Relaxed structures from a DFT study of the intrinsic stacking fault on (111) in a random zinc-blende Cd0.5Hg0.5Te alloy

They can include metastable forms and reference structures, such as a clean host or a free molecule. Learned potentials proposed many of the starting structures, and made any amorphous part.

The alloy (36 Cd, 36 Hg and 72 Te atoms), relaxed in r2SCAN:
144
Lattice="13.9266 -8.0405 0 0 16.0811 0 -2.3211 1.3401 22.7631" pbc="T T T"
Cd 9.287 -5.363 0.484
Cd 2.328 -1.344 0.485
Cd 6.967 -1.342 0.483
Cd 11.605 -1.345 0.487
Hg 0.004 2.68 0.489
Hg 4.644 2.679 0.487
Hg 9.289 2.677 0.492
Hg 2.314 6.701 0.491
Hg 6.965 6.697 0.486
Hg 11.613 6.699 0.491
Cd 0.003 10.722 0.488
Cd 4.644 10.721 0.479
Te 9.287 -5.36 3.332
Te 2.321 -1.334 3.332
Te 6.964 -1.335 3.33
Te 11.607 -1.331 3.332
Te 0.002 2.681 3.341
Te 4.637 2.676 3.34
Te 9.288 2.678 3.342
Te 2.315 6.699 3.344
Te 6.965 6.697 3.338
Te 11.609 6.7 3.342
Te -0.004 10.721 3.333
Te 4.643 10.716 3.329
Hg 6.965 -4.022 4.281
Hg 11.604 -4.016 4.291
Cd 0 0.001 4.279
Cd 4.643 -0.004 4.281
Cd 9.283 -0.005 4.281
Cd 2.322 4.021 4.284
Hg 6.961 4.019 4.289
Cd 11.605 4.024 4.282
Cd 0.002 8.046 4.285
Hg 4.644 8.036 4.288
Hg 9.282 8.041 4.29
Hg 2.326 12.058 4.286
Te 11.607 -4.012 7.132
Te 0 0.007 7.119
Te 4.651 -0.005 7.121
Te 9.287 0.011 7.121
Te 2.32 4.027 7.125
Te 6.957 4.016 7.136
Te 11.606 4.018 7.122
Te -0.003 8.041 7.124
Te 4.648 8.037 7.133
Te 9.282 8.04 7.133
Te 2.326 12.063 7.128
Te 6.958 12.057 7.128
Hg 11.605 -6.695 8.077
Cd 4.644 -2.678 8.074
Hg 9.279 -2.675 8.073
Hg 2.324 1.339 8.072
Cd 6.965 1.336 8.075
Cd 11.61 1.342 8.074
Cd 0.003 5.365 8.073
Cd 4.639 5.36 8.074
Hg 9.285 5.358 8.078
Hg 2.323 9.382 8.079
Cd 6.966 9.381 8.075
Hg 0.001 13.407 8.068
Te 11.605 -6.701 10.921
Te 9.279 -2.679 10.919
Te 2.329 1.337 10.918
Te 6.966 1.337 10.916
Te 11.605 1.348 10.911
Te 4.643 5.35 10.913
Te -0.002 5.362 10.912
Te 9.292 5.356 10.926
Te 2.326 9.381 10.923
Te 6.958 9.377 10.915
Te 0.001 13.41 10.916
Te 4.642 13.396 10.914
Cd 2.323 -1.342 11.86
Cd 6.959 -1.342 11.86
Hg 11.604 -1.334 11.864
Hg 0.003 2.682 11.861
Cd 4.647 2.676 11.866
Cd 9.285 2.675 11.864
Hg 2.32 6.696 11.865
Hg 6.963 6.694 11.867
Cd 11.607 6.703 11.86
Hg 0.003 10.726 11.866
Cd 4.646 10.72 11.868
Hg 9.28 10.72 11.868
Te 9.283 -5.358 14.712
Te 2.322 -1.342 14.7
Te 6.951 -1.34 14.699
Te 11.602 -1.341 14.708
Te -0.002 2.691 14.709
Te 4.64 2.678 14.706
Te 9.276 2.683 14.703
Te 2.323 6.698 14.712
Te 6.953 6.696 14.714
Te 11.603 6.707 14.701
Te -0.001 10.725 14.71
Te 4.63 10.716 14.706
Cd 11.603 -4.019 15.654
Hg -0.002 0.006 15.652
Cd 4.635 0.001 15.653
Hg 9.278 -0.001 15.65
Cd 2.321 4.018 15.653
Cd 6.959 4.016 15.656
Hg 11.601 4.025 15.652
Hg -0.003 8.043 15.655
Cd 4.638 8.043 15.658
Hg 9.279 8.04 15.656
Cd 2.317 12.065 15.654
Hg 6.957 12.059 15.656
Te 11.601 -4.016 18.493
Te 0.001 0.003 18.495
Te 4.651 -0.006 18.49
Te 9.278 -0.006 18.497
Te 2.327 4.024 18.493
Te 6.963 4.018 18.496
Te 11.602 4.023 18.497
Te 0 8.046 18.501
Te 4.649 8.035 18.497
Te 9.279 8.036 18.503
Te 2.327 12.067 18.493
Te 6.963 12.058 18.505
Hg 11.604 -6.698 19.446
Cd 9.285 -2.683 19.45
Hg 2.324 1.34 19.442
Cd 6.963 1.342 19.445
Hg 11.603 1.341 19.445
Hg 0.001 5.364 19.446
Cd 9.281 5.358 19.446
Hg 0 13.403 19.446
Cd 4.644 -2.68 19.451
Cd 4.644 5.359 19.45
Hg 2.324 9.384 19.45
Cd 6.963 9.38 19.45
Te 11.615 -6.702 22.298
Te 4.644 -2.683 22.297
Te 9.283 -2.68 22.297
Te 2.324 1.333 22.297
Te 6.965 1.331 22.291
Te 11.597 1.344 22.301
Te 0.003 5.361 22.297
Te 4.646 5.356 22.297
Te 9.291 5.356 22.292
Te 2.319 9.38 22.302
Te 6.969 9.382 22.297
Te 0 13.399 22.303

The alloy (36 Cd, 36 Hg and 72 Te atoms), relaxed in r2SCAN:
144
Lattice="13.9266 -8.0405 0 0 16.0811 0 0 -2.6802 22.7631" pbc="T T T"
Cd 9.285 -5.361 0.485
Hg 2.326 -1.342 0.49
Hg 6.962 -1.341 0.485
Hg 11.608 -1.343 0.492
Cd 0 2.679 0.486
Hg 4.639 2.682 0.49
Hg 9.288 2.677 0.486
Cd 2.324 6.7 0.486
Cd 6.965 6.7 0.48
Cd 11.607 6.699 0.485
Hg 0.005 10.719 0.493
Cd 4.645 10.719 0.484
Te 9.285 -5.356 3.33
Te 2.324 -1.341 3.343
Te 6.958 -1.345 3.338
Te 11.61 -1.344 3.343
Te 0.002 2.688 3.333
Te 4.637 2.678 3.342
Te 9.287 2.676 3.337
Te 2.318 6.7 3.332
Te 6.965 6.696 3.329
Te 11.609 6.7 3.333
Te 0.004 10.72 3.344
Te 4.643 10.726 3.331
Cd 6.965 -4.024 4.28
Cd 11.605 -4.027 4.282
Hg -0.001 0.003 4.293
Cd 4.644 0 4.283
Hg 9.283 -0.003 4.289
Cd 2.323 4.025 4.285
Hg 6.965 4.015 4.285
Hg 11.603 4.019 4.291
Cd 0.001 8.043 4.283
Hg 4.647 8.038 4.286
Hg 9.286 8.038 4.282
Cd 2.323 12.061 4.28
Te 6.973 -4.025 7.12
Te 11.608 -4.011 7.122
Te 0.001 0.007 7.134
Te 4.642 0.006 7.124
Te 9.279 -0.005 7.135
Te 2.319 4.02 7.124
Te 6.97 4.016 7.131
Te 11.604 4.019 7.134
Te 0.002 8.037 7.123
Te 4.647 8.042 7.127
Te 9.28 8.036 7.128
Te 2.322 12.067 7.12
Hg 11.6 -6.696 8.074
Hg 4.646 -2.682 8.072
Cd 9.286 -2.685 8.076
Cd 2.325 1.344 8.072
Cd 6.961 1.34 8.073
Hg 11.607 1.337 8.079
Cd 0.005 5.361 8.074
Hg 4.645 5.361 8.077
Cd 9.287 5.36 8.075
Hg 2.323 9.386 8.069
Cd 6.966 9.383 8.073
Hg -0.001 13.405 8.077
Te 11.598 -6.696 10.92
Te 4.649 -2.681 10.918
Te 9.285 -2.681 10.916
Te 13.925 -2.67 10.912
Te 2.318 1.345 10.911
Te 6.963 1.332 10.912
Te 11.611 1.338 10.926
Te 4.645 5.364 10.922
Te 9.278 5.359 10.914
Te 13.925 5.363 10.922
Te 2.321 9.394 10.917
Te 6.961 9.38 10.914
Cd 9.278 -5.359 11.861
Hg 13.924 -5.352 11.864
Hg 2.323 -1.336 11.86
Cd 6.967 -1.341 11.867
Cd 11.604 -1.343 11.865
Hg 4.64 2.679 11.863
Hg 9.283 2.676 11.868
Hg 2.323 6.708 11.866
Cd 6.966 6.703 11.866
Hg 11.599 6.702 11.867
Cd -0.001 10.726 11.862
Cd 4.643 10.722 11.862
Te 9.273 -5.363 14.701
Te 13.925 -5.364 14.708
Te 2.321 -1.333 14.708
Te 6.963 -1.345 14.707
Te 11.598 -1.341 14.704
Te 4.647 2.675 14.709
Te 9.277 2.672 14.714
Te 2.321 6.702 14.71
Te 6.953 6.694 14.703
Te 11.606 6.7 14.712
Te -0.001 10.723 14.703
Te 4.644 10.717 14.703
Cd 6.957 -4.022 15.656
Hg 11.6 -4.024 15.653
Cd -0.001 -0.002 15.652
Cd 4.644 -0.004 15.652
Cd 9.282 -0.007 15.659
Hg 13.922 0.001 15.655
Hg 2.321 4.019 15.651
Cd 6.961 4.021 15.655
Hg 11.602 4.017 15.657
Cd 4.64 8.041 15.652
Hg 9.28 8.036 15.653
Hg 2.319 12.065 15.656
Te 13.922 -8.036 18.491
Te 6.971 -4.024 18.493
Te 11.6 -4.025 18.5
Te 4.646 0.007 18.492
Te 9.284 -0.001 18.499
Te 13.923 0.004 18.499
Te 2.322 4.026 18.497
Te 6.971 4.016 18.495
Te 11.599 4.015 18.504
Te 4.648 8.046 18.49
Te 9.284 8.039 18.503
Te 2.319 12.066 18.498
Cd 11.605 -6.702 19.446
Hg 4.643 -2.677 19.443
Cd 9.284 -2.678 19.447
Hg 13.924 -2.678 19.445
Hg 2.321 1.345 19.446
Hg 4.645 5.365 19.447
Hg 2.321 9.384 19.444
Cd 6.964 9.382 19.447
Cd 6.964 1.339 19.451
Cd 11.604 1.336 19.451
Cd 9.283 5.362 19.451
Hg 13.924 5.364 19.452
Te 11.606 -6.709 22.293
Te 4.643 -2.678 22.295
Te 9.287 -2.684 22.296
Te 2.314 1.343 22.298
Te 6.962 1.342 22.295
Te 11.611 1.343 22.297
Te 0.004 5.358 22.299
Te 4.643 5.36 22.303
Te 9.286 5.359 22.298
Te 2.328 9.379 22.297
Te 6.965 9.373 22.292
Te -0.001 13.402 22.306

The alloy (36 Cd, 36 Hg and 72 Te atoms), relaxed in r2SCAN:
144
Lattice="13.9266 -8.0405 0 0 16.0811 0 2.3211 1.3401 22.7633" pbc="T T T"
Cd 13.927 -5.361 0.484
Cd 6.967 -1.343 0.483
Cd 11.604 -1.343 0.485
Hg 4.645 2.679 0.489
Hg 9.285 2.68 0.487
Hg 13.929 2.677 0.495
Cd 2.32 6.696 0.486
Hg 6.958 6.702 0.489
Hg 11.609 6.698 0.487
Cd 4.646 10.721 0.485
Cd 9.284 10.72 0.48
Hg 2.33 14.737 0.493
Te 13.93 -5.361 3.333
Te 6.965 -1.334 3.329
Te 11.607 -1.335 3.331
Te 4.646 2.68 3.341
Te 9.28 2.676 3.339
Te 13.932 2.678 3.346
Te 2.324 6.709 3.332
Te 6.958 6.699 3.34
Te 11.608 6.697 3.339
Te 4.639 10.722 3.331
Te 9.286 10.717 3.328
Te 2.326 14.741 3.345
Hg 11.608 -4.023 4.282
Cd 4.645 0.001 4.279
Cd 9.286 -0.004 4.28
Cd 13.927 -0.006 4.283
Hg 2.321 4.024 4.293
Cd 6.965 4.022 4.281
Hg 11.604 4.018 4.29
Cd 4.645 8.047 4.284
Hg 9.286 8.037 4.285
Hg 13.925 8.04 4.293
Cd 2.323 12.064 4.284
Hg 6.968 12.059 4.284
Te 11.602 -4.024 7.128
Te 4.643 0.007 7.12
Te 9.295 -0.004 7.12
Te 13.93 0.01 7.123
Te 2.323 4.028 7.134
Te 6.964 4.028 7.122
Te 11.601 4.016 7.136
Te 4.641 8.041 7.123
Te 9.291 8.038 7.131
Te 13.926 8.04 7.135
Te 2.323 12.058 7.124
Te 6.969 12.064 7.126
Cd 9.287 -2.677 8.073
Hg 13.921 -2.676 8.075
Hg 2.321 1.345 8.078
Hg 6.968 1.34 8.071
Cd 11.608 1.336 8.076
Cd 4.647 5.365 8.071
Cd 9.282 5.361 8.073
Hg 13.928 5.357 8.08
Cd 2.327 9.382 8.075
Hg 6.966 9.383 8.077
Cd 11.608 9.381 8.075
Hg 4.645 13.407 8.069
Te 9.28 -2.684 10.913
Te 13.918 -2.68 10.92
Te 2.317 1.339 10.923
Te 6.968 1.337 10.917
Te 11.605 1.337 10.916
Te 9.282 5.35 10.912
Te 4.637 5.362 10.911
Te 13.931 5.355 10.927
Te 2.318 9.388 10.912
Te 6.964 9.381 10.922
Te 11.597 9.377 10.915
Te 4.64 13.411 10.916
Hg 13.919 -5.362 11.869
Cd 6.962 -1.341 11.86
Cd 11.598 -1.342 11.86
Hg 4.642 2.682 11.861
Cd 9.286 2.676 11.866
Cd 13.924 2.674 11.865
Hg 2.317 6.706 11.863
Hg 6.96 6.697 11.862
Hg 11.602 6.694 11.868
Hg 4.643 10.726 11.866
Cd 9.285 10.721 11.866
Cd 2.319 14.743 11.863
Te 13.929 -5.358 14.714
Te 6.967 -1.341 14.7
Te 11.596 -1.34 14.699
Te 4.643 2.691 14.709
Te 9.285 2.679 14.706
Te 13.921 2.682 14.703
Te 2.32 6.699 14.707
Te 6.97 6.698 14.709
Te 11.6 6.696 14.714
Te 4.644 10.725 14.711
Te 9.276 10.717 14.704
Te 2.322 14.747 14.704
Hg 11.602 -4.022 15.655
Hg 4.643 0.007 15.656
Cd 9.28 0.001 15.653
Hg 13.923 -0.002 15.651
Cd 2.322 4.022 15.654
Cd 6.966 4.019 15.652
Cd 11.605 4.016 15.657
Hg 4.642 8.042 15.651
Cd 9.284 8.044 15.655
Hg 13.925 8.039 15.66
Hg 2.319 12.065 15.656
Cd 6.963 12.065 15.651
Te 11.605 -4.022 18.505
Te 4.641 0.004 18.498
Te 9.293 -0.006 18.49
Te 13.919 -0.006 18.497
Te 2.316 4.024 18.493
Te 6.967 4.025 18.492
Te 11.605 4.019 18.497
Te 4.641 8.045 18.497
Te 9.29 8.036 18.494
Te 13.921 8.036 18.507
Te 2.317 12.062 18.5
Te 6.969 12.067 18.49
Hg 6.965 1.342 19.442
Cd 11.604 1.342 19.445
Hg 4.642 5.364 19.449
Cd 9.285 5.36 19.446
Hg 2.317 9.38 19.445
Hg 6.965 9.385 19.445
Cd 11.602 9.38 19.449
Hg 4.641 13.403 19.444
Cd 9.285 -2.68 19.451
Cd 13.926 -2.682 19.45
Hg 2.319 1.342 19.454
Cd 13.923 5.356 19.45
Te 9.284 -2.681 22.296
Te 13.927 -2.683 22.297
Te 2.328 1.341 22.305
Te 6.971 1.338 22.295
Te 11.607 1.333 22.291
Te 4.64 5.36 22.302
Te 9.285 5.362 22.292
Te 13.93 5.356 22.299
Te 2.32 9.372 22.301
Te 6.954 9.384 22.298
Te 11.604 9.382 22.296
Te 4.645 13.397 22.298

The alloy (36 Cd, 36 Hg and 72 Te atoms), relaxed in r2SCAN:
144
Lattice="13.9266 -8.0405 0 0 16.0811 0 0 -2.6802 22.7635" pbc="T T T"
Cd 11.603 -6.698 0.478
Cd 4.645 -2.682 0.477
Cd 9.287 -2.683 0.473
Cd 13.924 -2.683 0.479
Hg 2.319 1.34 0.474
Hg 6.963 1.335 0.466
Hg 11.608 1.336 0.477
Hg 4.641 5.362 0.473
Hg 9.284 5.356 0.471
Cd 2.322 9.382 0.477
Cd 6.968 9.382 0.47
Hg 0.001 13.399 0.479
Te 11.609 -6.696 3.324
Te 4.645 -2.679 3.324
Te 9.287 -2.692 3.318
Te 2.331 1.348 3.329
Te 6.963 1.336 3.32
Te 11.606 1.337 3.328
Te 0 5.361 3.325
Te 4.642 5.36 3.327
Te 9.285 5.361 3.323
Te 2.313 9.386 3.324
Te 6.962 9.386 3.317
Te 0.003 13.404 3.331
Cd 6.962 -4.019 4.275
Cd 11.609 -4.021 4.278
Hg 0.006 0.005 4.285
Cd 4.645 -0.003 4.275
Hg 9.284 -0.006 4.277
Cd 2.322 4.027 4.278
Hg 6.967 4.018 4.276
Hg 11.604 4.021 4.28
Cd 0 8.04 4.275
Hg 4.642 8.041 4.279
Hg 9.285 8.041 4.276
Cd 2.325 12.064 4.273
Te 6.971 -4.024 7.12
Te 11.61 -4.012 7.123
Te 0 0.005 7.135
Te 4.641 0.003 7.121
Te 9.281 -0.005 7.13
Te 2.321 4.02 7.124
Te 6.969 4.017 7.13
Te 11.604 4.018 7.132
Te 0.002 8.038 7.122
Te 4.646 8.041 7.129
Te 9.281 8.036 7.129
Te 2.322 12.066 7.121
Hg 11.6 -6.698 8.079
Hg 4.644 -2.682 8.077
Cd 9.287 -2.684 8.073
Cd 2.325 1.342 8.071
Cd 6.961 1.338 8.069
Hg 11.606 1.337 8.081
Cd 0.006 5.362 8.074
Hg 4.646 5.36 8.082
Cd 9.287 5.358 8.075
Hg 13.925 5.362 8.082
Hg 2.323 9.385 8.073
Cd 6.966 9.383 8.073
Te 11.599 -6.699 10.922
Te 4.649 -2.683 10.921
Te 9.286 -2.683 10.914
Te 2.318 1.342 10.911
Te 6.963 1.329 10.909
Te 11.611 1.335 10.926
Te -0.001 5.368 10.912
Te 4.645 5.361 10.925
Te 9.278 5.357 10.915
Te 13.924 5.359 10.925
Te 2.321 9.39 10.919
Te 6.962 9.377 10.914
Cd 9.278 -5.361 11.861
Hg 13.925 -5.354 11.864
Hg 2.322 -1.337 11.862
Cd 6.968 -1.343 11.866
Cd 11.604 -1.346 11.865
Hg 4.641 2.675 11.863
Hg 9.282 2.674 11.867
Hg 2.323 6.705 11.868
Cd 6.967 6.701 11.868
Hg 11.599 6.7 11.87
Cd -0.001 10.722 11.863
Cd 4.644 10.719 11.862
Te 9.274 -5.358 14.701
Te 2.321 -1.329 14.71
Te 6.963 -1.34 14.706
Te 11.599 -1.336 14.704
Te -0.001 2.68 14.709
Te 4.648 2.678 14.709
Te 9.276 2.676 14.713
Te 13.925 2.686 14.704
Te 2.321 6.706 14.712
Te 6.954 6.698 14.706
Te 11.606 6.704 14.714
Te 4.644 10.721 14.703
Cd 6.957 -4.018 15.654
Hg 11.601 -4.02 15.653
Cd -0.001 0.002 15.654
Cd 4.644 -0.001 15.652
Cd 9.282 -0.003 15.657
Hg 13.923 0.005 15.657
Hg 2.321 4.022 15.654
Cd 6.961 4.024 15.656
Hg 11.601 4.02 15.658
Cd 4.64 8.046 15.653
Hg 9.28 8.041 15.656
Hg 2.319 12.068 15.656
Te 13.922 -8.039 18.493
Te 6.97 -4.025 18.492
Te 11.602 -4.026 18.5
Te 4.645 0.001 18.493
Te 9.283 -0.004 18.498
Te 13.924 0 18.501
Te 2.326 4.023 18.498
Te 6.97 4.013 18.496
Te 11.598 4.012 18.505
Te 4.648 8.046 18.492
Te 9.284 8.038 18.506
Te 2.316 12.063 18.498
Cd 11.606 -6.703 19.444
Hg 4.64 -2.682 19.44
Cd 9.285 -2.68 19.442
Hg 2.321 1.342 19.443
Cd 6.962 1.337 19.445
Cd 11.603 1.333 19.445
Hg 0.002 5.358 19.445
Hg 4.646 5.365 19.446
Cd 9.282 5.359 19.446
Hg 13.921 5.362 19.45
Hg 2.321 9.382 19.444
Cd 6.964 9.382 19.445
Te 11.608 -6.7 22.285
Te 4.638 -2.687 22.285
Te 9.288 -2.689 22.281
Te 2.316 1.343 22.287
Te 6.96 1.338 22.284
Te 11.608 1.336 22.285
Te 0.01 5.355 22.293
Te 4.645 5.369 22.292
Te 9.286 5.368 22.286
Te 13.921 5.361 22.293
Te 2.328 9.378 22.291
Te 6.964 9.383 22.284

The alloy (36 Cd, 36 Hg and 72 Te atoms), relaxed in r2SCAN:
144
Lattice="13.9266 -8.0405 0 0 16.0811 0 2.3211 1.3401 22.7633" pbc="T T T"
Cd 9.286 -2.685 0.472
Cd 13.924 -2.685 0.479
Hg 2.319 1.339 0.479
Hg 6.962 1.335 0.47
Hg 11.609 1.333 0.473
Hg 4.642 5.361 0.472
Hg 9.284 5.354 0.468
Hg 13.925 5.355 0.478
Cd 2.322 9.381 0.478
Cd 6.968 9.383 0.473
Cd 11.602 9.381 0.476
Cd 4.645 13.398 0.476
Te 9.283 -2.676 3.317
Te 13.93 -2.677 3.325
Te 2.324 1.342 3.332
Te 6.966 1.341 3.327
Te 11.606 1.33 3.326
Te 4.652 5.368 3.326
Te 9.283 5.356 3.321
Te 13.926 5.356 3.331
Te 2.321 9.381 3.325
Te 6.96 9.38 3.32
Te 11.606 9.379 3.323
Te 4.633 13.406 3.322
Hg 11.607 -4.022 4.276
Cd 4.647 0.002 4.272
Cd 9.282 -0.001 4.273
Cd 13.93 -0.001 4.277
Hg 2.329 4.025 4.285
Cd 6.965 4.017 4.273
Hg 11.603 4.015 4.28
Cd 4.642 8.047 4.278
Hg 9.284 8.037 4.277
Hg 13.928 8.04 4.283
Cd 2.321 12.06 4.277
Hg 6.961 12.061 4.278
Te 11.602 -4.024 7.129
Te 4.644 0.007 7.121
Te 9.292 -0.003 7.12
Te 13.931 0.009 7.123
Te 2.321 4.027 7.135
Te 6.963 4.024 7.121
Te 11.602 4.017 7.133
Te 4.642 8.041 7.123
Te 9.29 8.038 7.129
Te 13.926 8.039 7.134
Te 2.324 12.059 7.123
Te 6.968 12.063 7.127
Cd 9.287 -2.677 8.072
Hg 13.921 -2.676 8.079
Hg 2.321 1.343 8.082
Hg 6.966 1.339 8.078
Cd 11.608 1.337 8.074
Cd 4.646 5.364 8.071
Cd 9.282 5.36 8.07
Hg 13.929 5.358 8.082
Cd 2.328 9.382 8.074
Hg 6.967 9.382 8.08
Cd 11.608 9.38 8.074
Hg 4.645 13.407 8.073
Te 9.283 -2.682 10.913
Te 13.92 -2.677 10.923
Te 2.319 1.34 10.925
Te 6.97 1.339 10.922
Te 11.607 1.338 10.915
Te 4.639 5.363 10.911
Te 9.285 5.351 10.909
Te 13.933 5.356 10.928
Te 2.32 9.389 10.912
Te 6.967 9.382 10.923
Te 11.599 9.378 10.913
Te 4.643 13.412 10.919
Hg 13.92 -5.361 11.87
Cd 6.965 -1.341 11.862
Cd 11.599 -1.34 11.862
Hg 4.643 2.684 11.863
Cd 9.289 2.678 11.866
Cd 13.926 2.675 11.865
Hg 2.32 6.707 11.865
Hg 6.962 6.696 11.862
Hg 11.603 6.695 11.866
Hg 4.644 10.726 11.867
Cd 9.288 10.722 11.866
Cd 2.321 14.744 11.864
Te 13.925 -5.36 14.714
Te 6.964 -1.343 14.703
Te 11.593 -1.341 14.701
Te 4.64 2.689 14.711
Te 9.282 2.677 14.706
Te 13.918 2.68 14.704
Te 2.318 6.697 14.709
Te 6.967 6.695 14.709
Te 11.596 6.694 14.712
Te 4.641 10.723 14.711
Te 9.273 10.716 14.705
Te 2.318 14.744 14.704
Hg 11.599 -4.023 15.657
Hg 4.639 0.005 15.657
Cd 9.277 0 15.655
Hg 13.921 -0.003 15.654
Cd 2.319 4.02 15.656
Cd 6.964 4.017 15.652
Cd 11.602 4.015 15.655
Hg 4.641 8.04 15.654
Cd 9.281 8.042 15.654
Hg 13.921 8.038 15.658
Hg 2.316 12.063 15.656
Cd 6.96 12.063 15.653
Te 11.607 -4.02 18.507
Te 4.64 0.005 18.499
Te 9.293 -0.003 18.493
Te 13.925 -0.003 18.501
Te 2.319 4.025 18.495
Te 6.968 4.024 18.492
Te 11.606 4.02 18.495
Te 4.648 8.046 18.499
Te 9.293 8.037 18.494
Te 13.921 8.036 18.505
Te 2.32 12.063 18.5
Te 6.971 12.07 18.491
Cd 9.287 -2.677 19.447
Cd 13.929 -2.68 19.446
Hg 6.963 1.341 19.443
Cd 11.607 1.344 19.44
Hg 4.645 5.365 19.447
Cd 9.285 5.359 19.441
Cd 13.925 5.356 19.443
Hg 2.324 9.381 19.444
Hg 6.969 9.388 19.444
Cd 11.604 9.382 19.445
Hg 4.643 13.404 19.443
Hg 2.317 1.343 19.451
Te 9.285 -2.679 22.286
Te 13.928 -2.681 22.288
Te 2.316 1.339 22.294
Te 6.959 1.334 22.288
Te 11.607 1.331 22.279
Te 4.639 5.361 22.291
Te 9.281 5.356 22.28
Te 13.928 5.354 22.283
Te 2.332 9.373 22.293
Te 6.966 9.389 22.29
Te 11.606 9.386 22.285
Te 4.648 13.397 22.291

The alloy (36 Cd, 36 Hg and 72 Te atoms), relaxed in r2SCAN:
144
Lattice="13.9266 -8.0405 0 0 16.0811 0 -2.3211 1.3401 22.7629" pbc="T T T"
Cd 11.601 -6.697 0.478
Cd 9.287 -2.684 0.476
Hg 2.32 1.338 0.477
Hg 6.963 1.334 0.468
Hg 11.61 1.335 0.476
Cd -0.004 5.357 0.477
Hg 4.642 5.359 0.471
Hg 9.283 5.354 0.473
Cd 2.323 9.382 0.476
Cd 6.968 9.381 0.472
Hg -0.001 13.398 0.478
Cd 4.644 13.397 0.473
Te 11.61 -6.7 3.323
Te 4.641 -2.675 3.319
Te 9.288 -2.677 3.321
Te 2.325 1.341 3.334
Te 6.966 1.33 3.323
Te 11.607 1.34 3.331
Te 0.011 5.367 3.322
Te 4.644 5.354 3.325
Te 9.286 5.357 3.325
Te 2.32 9.38 3.324
Te 6.964 9.38 3.32
Te -0.007 13.406 3.331
Hg 6.964 -4.021 4.275
Hg 11.61 -4.018 4.283
Cd 0.003 0.005 4.274
Cd 4.645 0 4.276
Cd 9.288 -0.002 4.275
Cd 2.323 4.019 4.277
Hg 6.967 4.014 4.279
Cd 11.604 4.02 4.275
Cd 0.002 8.044 4.277
Hg 4.645 8.037 4.278
Hg 9.285 8.039 4.28
Hg 2.319 12.062 4.28
Te 11.606 -4.014 7.131
Te 0.001 0.006 7.122
Te 4.65 -0.003 7.122
Te 9.288 0.009 7.122
Te 2.32 4.024 7.123
Te 6.96 4.017 7.133
Te 11.608 4.019 7.123
Te -0.001 8.041 7.123
Te 4.648 8.038 7.13
Te 9.284 8.039 7.13
Te 2.326 12.062 7.131
Te 6.96 12.057 7.128
Hg 11.604 -6.697 8.079
Cd 4.645 -2.677 8.074
Hg 9.279 -2.677 8.077
Hg 2.324 1.338 8.079
Cd 6.966 1.337 8.075
Cd 11.612 1.342 8.074
Cd 0.003 5.364 8.07
Cd 4.639 5.36 8.07
Hg 9.286 5.359 8.081
Hg 2.324 9.381 8.082
Cd 6.966 9.38 8.073
Hg 0.003 13.406 8.075
Te 11.603 -6.7 10.922
Te 9.278 -2.677 10.921
Te 2.328 1.338 10.923
Te 6.965 1.339 10.915
Te 11.604 1.349 10.912
Te -0.004 5.363 10.91
Te 4.641 5.35 10.909
Te 9.29 5.357 10.927
Te 2.324 9.382 10.925
Te 6.956 9.378 10.913
Te -0.001 13.411 10.92
Te 4.64 13.398 10.915
Cd 2.323 -1.341 11.863
Cd 6.957 -1.34 11.861
Hg 11.604 -1.333 11.864
Hg 0 2.684 11.861
Cd 4.647 2.678 11.866
Cd 9.284 2.675 11.865
Hg 2.319 6.696 11.863
Hg 6.96 6.695 11.866
Cd 11.605 6.704 11.863
Hg 0.002 10.726 11.868
Cd 4.646 10.722 11.867
Hg 9.277 10.721 11.868
Te 9.286 -5.36 14.713
Te 2.325 -1.343 14.704
Te 6.954 -1.341 14.701
Te 11.606 -1.343 14.708
Te 0.001 2.689 14.71
Te 4.643 2.677 14.706
Te 9.279 2.681 14.703
Te 2.328 6.695 14.71
Te 6.957 6.694 14.712
Te 11.606 6.704 14.703
Te 0.002 10.723 14.713
Te 4.634 10.715 14.706
Cd 11.606 -4.021 15.653
Hg -0.001 0.005 15.656
Cd 4.638 0 15.655
Hg 9.282 -0.003 15.653
Cd 2.324 4.017 15.652
Cd 6.963 4.015 15.655
Hg 11.604 4.023 15.656
Hg 0.001 8.04 15.654
Cd 4.642 8.042 15.656
Hg 9.281 8.038 15.657
Cd 2.321 12.063 15.655
Hg 6.96 12.058 15.656
Te 6.961 -4.02 18.506
Te 11.599 -4.015 18.492
Te -0.007 0.005 18.498
Te 4.647 -0.002 18.493
Te 9.279 -0.003 18.499
Te 2.322 4.025 18.492
Te 6.96 4.019 18.496
Te 11.601 4.023 18.5
Te 0.002 8.046 18.499
Te 4.647 8.037 18.495
Te 9.275 8.036 18.504
Te 2.325 12.07 18.493
Hg 11.598 -6.696 19.448
Cd 4.642 -2.677 19.447
Cd 9.283 -2.68 19.446
Hg 2.317 1.342 19.441
Cd 6.962 1.343 19.44
Hg 11.604 1.341 19.445
Hg -0.002 5.365 19.443
Cd 4.64 5.359 19.444
Cd 9.279 5.357 19.441
Hg 2.324 9.387 19.446
Cd 6.959 9.382 19.446
Hg -0.003 13.405 19.445
Te 4.644 -2.679 22.287
Te 9.286 -2.68 22.287
Te 2.317 1.333 22.286
Te 6.968 1.331 22.28
Te 11.616 1.334 22.293
Te -0.005 5.36 22.287
Te 4.64 5.355 22.282
Te 9.286 5.355 22.282
Te 2.324 9.387 22.292
Te 6.965 9.385 22.286
Te 11.599 9.382 22.292
Te 0.004 13.398 22.293
